Relaxed structures from a DFT study of the MnP-type NiSi(010) / rock-salt TiN(001) junction

They can include metastable forms and reference structures, such as a clean host or a free molecule. Learned potentials proposed many of the starting structures, and made any amorphous part.

One of the parted halves (70 Ni and 70 Si atoms), relaxed in r2SCAN with the first 60 atoms held:
140
Lattice="11.8059 0 0 0.4212 12.0991 0 0 0 34" pbc="T T F"
Si 10.085 0.252 6.5
Si 1.438 0.648 6.5
Ni 6.287 0.565 6.5
Ni 3.648 1.163 6.5
Si 5.447 2.672 6.5
Ni 1.649 2.985 6.5
Si 8.606 3.067 6.5
Ni 10.816 3.583 6.5
Si 0.809 5.091 6.5
Ni 8.817 5.405 6.5
Si 3.968 5.487 6.5
Ni 6.178 6.003 6.5
Si 7.976 7.511 6.5
Ni 4.179 7.824 6.5
Si 11.135 7.907 6.5
Ni 1.54 8.423 6.5
Si 3.338 9.931 6.5
Ni 11.347 10.244 6.5
Si 6.497 10.327 6.5
Ni 8.707 10.843 6.5
Si 8.004 0.302 8.166
Ni 9.803 1.811 8.166
Si 0.207 2.326 8.166
Ni 7.164 2.409 8.166
Si 3.366 2.722 8.166
Ni 5.165 4.231 8.166
Si 7.375 4.746 8.166
Ni 2.526 4.829 8.166
Si 10.534 5.142 8.166
Ni 0.527 6.65 8.166
Si 2.737 7.166 8.166
Ni 9.693 7.249 8.166
Si 5.896 7.562 8.166
Ni 7.695 9.07 8.166
Si 9.905 9.586 8.166
Ni 5.055 9.669 8.166
Si 1.258 9.982 8.166
Ni 3.056 11.49 8.166
Si 5.266 12.006 8.166
Ni 12.223 12.088 8.166
Si 10.085 0.252 9.832
Si 1.438 0.648 9.832
Ni 6.287 0.565 9.832
Ni 3.648 1.163 9.832
Si 5.447 2.672 9.832
Ni 1.649 2.985 9.832
Si 8.606 3.067 9.832
Ni 10.816 3.583 9.832
Si 0.809 5.091 9.832
Ni 8.817 5.405 9.832
Si 3.968 5.487 9.832
Ni 6.178 6.003 9.832
Si 7.976 7.511 9.832
Ni 4.179 7.824 9.832
Si 11.135 7.907 9.832
Ni 1.54 8.423 9.832
Si 3.338 9.931 9.832
Ni 11.347 10.244 9.832
Si 6.497 10.327 9.832
Ni 8.707 10.843 9.832
Si 8.007 0.309 11.485
Ni 9.792 1.813 11.494
Si 0.202 2.317 11.483
Ni 7.159 2.414 11.494
Si 3.369 2.729 11.484
Ni 5.155 4.232 11.493
Si 7.371 4.737 11.484
Ni 2.52 4.834 11.492
Si 10.536 5.148 11.485
Ni 0.515 6.653 11.493
Si 2.731 7.158 11.483
Ni 9.689 7.255 11.494
Si 5.899 7.569 11.484
Ni 7.684 9.072 11.493
Si 9.9 9.578 11.484
Ni 5.05 9.674 11.493
Si 1.26 9.988 11.485
Ni 3.046 11.492 11.493
Si 5.262 11.997 11.484
Ni 12.218 12.093 11.493
Ni 6.287 0.564 13.131
Ni 3.649 1.162 13.129
Ni 1.648 2.984 13.128
Ni 10.817 3.582 13.13
Ni 8.816 5.404 13.131
Ni 6.18 6.002 13.128
Ni 4.178 7.825 13.128
Ni 1.541 8.423 13.131
Ni 11.346 10.245 13.132
Ni 8.709 10.842 13.13
Si 10.079 0.245 13.158
Si 1.439 0.658 13.159
Si 5.44 2.664 13.158
Si 8.608 3.078 13.159
Si 0.801 5.083 13.156
Si 3.97 5.499 13.156
Si 7.969 7.504 13.157
Si 11.137 7.918 13.159
Si 3.33 9.924 13.158
Si 6.5 10.337 13.158
Ni 0.005 0 14.804
Si 7.989 0.309 14.825
Ni 9.801 1.798 14.8
Si 0.194 2.336 14.825
Ni 7.173 2.418 14.802
Si 3.35 2.729 14.821
Ni 5.16 4.219 14.796
Ni 2.534 4.838 14.795
Si 7.358 4.755 14.824
Si 10.52 5.15 14.824
Ni 0.524 6.638 14.796
Si 2.723 7.172 14.821
Ni 9.701 7.258 14.801
Si 5.878 7.566 14.822
Ni 7.689 9.057 14.799
Si 9.887 9.594 14.825
Ni 5.063 9.676 14.798
Si 1.242 9.989 14.826
Ni 3.052 11.478 14.8
Si 5.25 12.012 14.823
Ni 6.31 0.557 16.345
Ni 3.67 1.146 16.346
Ni 1.677 2.982 16.346
Ni 10.84 3.568 16.347
Ni 8.843 5.398 16.345
Ni 6.193 5.983 16.347
Ni 4.203 7.815 16.346
Ni 1.562 8.401 16.346
Ni 11.371 10.235 16.346
Ni 8.725 10.823 16.348
Si 10.029 0.191 16.404
Si 1.459 0.728 16.403
Si 5.393 2.615 16.4
Si 8.629 3.144 16.4
Si 0.759 5.039 16.406
Si 3.98 5.559 16.405
Si 7.918 7.451 16.402
Si 11.156 7.98 16.4
Si 3.287 9.871 16.401
Si 6.513 10.402 16.402

One of the parted halves (80 N and 80 Ti atoms), relaxed in r2SCAN with the first 64 atoms held:
160
Lattice="11.8059 0 0 0.4212 12.0991 0 0 0 34" pbc="T T F"
Ti 1.603 0.621 25.145
Ti 4.555 0.621 25.145
Ti 7.506 0.621 25.145
Ti 10.457 0.621 25.145
N 0.18 2.133 25.145
N 3.131 2.133 25.145
N 6.083 2.133 25.145
N 9.034 2.133 25.145
Ti 1.708 3.645 25.145
Ti 4.66 3.645 25.145
Ti 7.611 3.645 25.145
Ti 10.563 3.645 25.145
N 0.285 5.158 25.145
N 3.237 5.158 25.145
N 6.188 5.158 25.145
N 9.14 5.158 25.145
Ti 1.814 6.67 25.145
Ti 4.765 6.67 25.145
Ti 7.717 6.67 25.145
Ti 10.668 6.67 25.145
N 0.391 8.183 25.145
N 3.342 8.183 25.145
N 6.294 8.183 25.145
N 9.245 8.183 25.145
Ti 1.919 9.695 25.145
Ti 4.87 9.695 25.145
Ti 7.822 9.695 25.145
Ti 10.773 9.695 25.145
N 0.496 11.207 25.145
N 3.447 11.207 25.145
N 6.399 11.207 25.145
N 9.35 11.207 25.145
N 1.603 0.621 27.263
N 4.555 0.621 27.263
N 7.506 0.621 27.263
N 10.457 0.621 27.263
Ti 0.18 2.133 27.263
Ti 3.131 2.133 27.263
Ti 6.083 2.133 27.263
Ti 9.034 2.133 27.263
N 1.708 3.645 27.263
N 4.66 3.645 27.263
N 7.611 3.645 27.263
N 10.563 3.645 27.263
Ti 0.285 5.158 27.263
Ti 3.237 5.158 27.263
Ti 6.188 5.158 27.263
Ti 9.14 5.158 27.263
N 1.814 6.67 27.263
N 4.765 6.67 27.263
N 7.717 6.67 27.263
N 10.668 6.67 27.263
Ti 0.391 8.183 27.263
Ti 3.342 8.183 27.263
Ti 6.294 8.183 27.263
Ti 9.245 8.183 27.263
N 1.919 9.695 27.263
N 4.87 9.695 27.263
N 7.822 9.695 27.263
N 10.773 9.695 27.263
Ti 0.496 11.207 27.263
Ti 3.447 11.207 27.263
Ti 6.399 11.207 27.263
Ti 9.35 11.207 27.263
N 1.603 0.621 18.737
N 4.555 0.62 18.737
N 7.506 0.621 18.737
N 10.457 0.62 18.737
N 1.709 3.645 18.737
N 4.66 3.645 18.737
N 7.611 3.645 18.737
N 10.563 3.645 18.737
N 1.814 6.67 18.737
N 4.765 6.67 18.737
N 7.717 6.67 18.737
N 10.668 6.67 18.737
N 1.919 9.695 18.737
N 4.87 9.695 18.737
N 7.822 9.695 18.737
N 10.773 9.695 18.737
Ti 0.18 2.133 18.908
Ti 3.131 2.133 18.908
Ti 6.084 2.133 18.908
Ti 9.034 2.133 18.908
Ti 0.285 5.158 18.908
Ti 3.237 5.158 18.908
Ti 6.188 5.158 18.908
Ti 9.139 5.157 18.908
Ti 0.391 8.183 18.908
Ti 3.342 8.182 18.908
Ti 6.293 8.183 18.908
Ti 9.245 8.183 18.908
Ti 0.496 11.207 18.908
Ti 3.447 11.207 18.908
Ti 6.399 11.208 18.908
Ti 9.35 11.207 18.908
Ti 1.604 0.621 20.912
Ti 4.554 0.621 20.912
Ti 7.506 0.621 20.912
Ti 10.458 0.621 20.912
N 0.18 2.133 20.903
N 3.132 2.133 20.903
N 6.083 2.133 20.902
N 9.034 2.133 20.903
Ti 1.709 3.645 20.912
Ti 4.66 3.645 20.912
Ti 7.611 3.645 20.912
Ti 10.563 3.645 20.912
N 0.285 5.158 20.902
N 3.237 5.158 20.902
N 6.188 5.158 20.902
N 9.14 5.158 20.902
Ti 1.813 6.67 20.912
Ti 4.765 6.67 20.912
Ti 7.717 6.67 20.912
Ti 10.668 6.67 20.912
N 0.391 8.183 20.903
N 3.342 8.182 20.902
N 6.294 8.183 20.902
N 9.245 8.182 20.903
Ti 1.919 9.695 20.912
Ti 4.87 9.695 20.912
Ti 7.822 9.695 20.912
Ti 10.773 9.694 20.912
N 0.496 11.207 20.902
N 3.447 11.207 20.902
N 6.399 11.207 20.902
N 9.35 11.207 20.902
N 1.603 0.621 23.033
N 4.555 0.621 23.033
N 7.506 0.621 23.033
N 10.457 0.621 23.033
Ti 0.18 2.133 23.004
Ti 3.131 2.133 23.004
Ti 6.083 2.133 23.004
Ti 9.034 2.133 23.004
N 1.708 3.645 23.033
N 4.66 3.645 23.033
N 7.611 3.645 23.033
N 10.563 3.645 23.033
Ti 0.285 5.158 23.004
Ti 3.237 5.158 23.004
Ti 6.188 5.158 23.004
Ti 9.14 5.158 23.004
N 1.814 6.67 23.033
N 4.765 6.67 23.033
N 7.717 6.67 23.033
N 10.668 6.67 23.033
Ti 0.391 8.182 23.004
Ti 3.342 8.183 23.004
Ti 6.294 8.182 23.004
Ti 9.245 8.183 23.004
N 1.919 9.695 23.033
N 4.871 9.695 23.033
N 7.822 9.695 23.033
N 10.773 9.695 23.033
Ti 0.496 11.207 23.004
Ti 3.447 11.207 23.004
Ti 6.399 11.207 23.004
Ti 9.35 11.208 23.004
